Crystal record: Mo7Ge (Pm-3)

This crystal was derived from V7Ge (Pm-3; itself a constructed crystal) by replacing V by Mo.

Our DFT code relaxed the cell in r2SCAN, with our DFT code's soft PAW datasets, plane waves to 500 eV, Gaussian smearing of 0.1 eV. A copy was also relaxed with PBEsol (our DFT code).

Computing times, on virtual CPUs of a shared AMD EPYC server
Method | k-points | One run
r2SCAN (our DFT code) | 8×8×8 | 42 s on 1 CPU
PBEsol (our DFT code) | 8×8×8 | 32 s on 1 CPU
OFR2 (VASP) | 8×8×8 | not given
r2SCAN+SOC (our DFT code) | 8×8×8 | 2.3 min on 8 CPUs
HSE06 (our DFT code) | 7×7×7 | 34 s on 6 CPUs
One run is the wall time to compute the 8-atom cell from scratch, at fixed geometry with those k-points, plus any analysis of its bands, orbitals and charges, which differs between methods.

The resistivity is only the part that phonons cause in a perfect, ordered crystal, by the Boltzmann equation with harmonic phonons and no thermal expansion. In tests, half of 74 compounds measured 1.1 to 2 times r2SCAN's value, or 1.2 to 2.1 times PBEsol's, in part from their defects. A quarter measured more, carbides often several times as much, and a few about a third less than was computed. With a mean free path under about 3 nm a real metal's resistivity begins to saturate. That is left out, and may be why PBEsol puts titanium's and vanadium's about 25% high. Vanadium's is 60% high in r2SCAN, which makes its coupling too strong.

Formation energy (eV/atom): r2SCAN gives 0.022, PBEsol gives −0.011
Volume per atom (Å³): r2SCAN gives 15.51, PBEsol gives 15.23
Resistivity from phonons at 300 K (mean over directions), in μΩ cm: r2SCAN gives 49.4, PBEsol gives 51.0
Bulk modulus (GPa): PBEsol gives 260

It has no band gap in r2SCAN, and the states at the Fermi level are mainly Mo d. It has none in HSE06 either.

At 0 K, r2SCAN finds no imaginary vibration in a supercell of 216 atoms. In r2SCAN it is unstable against its elements.

The crystal is cubic (Pm-3). Its primitive cell in fractional coordinates:
a, b, c = 4.988, 4.988, 4.988 Å; α, β, γ = 90°, 90°, 90°
Mo 0 0 0
Mo 0.2528 0 0.5
Mo 0.7472 0 0.5
Mo 0.5 0.2528 0
Mo 0.5 0.7472 0
Mo 0 0.5 0.2528
Mo 0 0.5 0.7472
Ge 0.5 0.5 0.5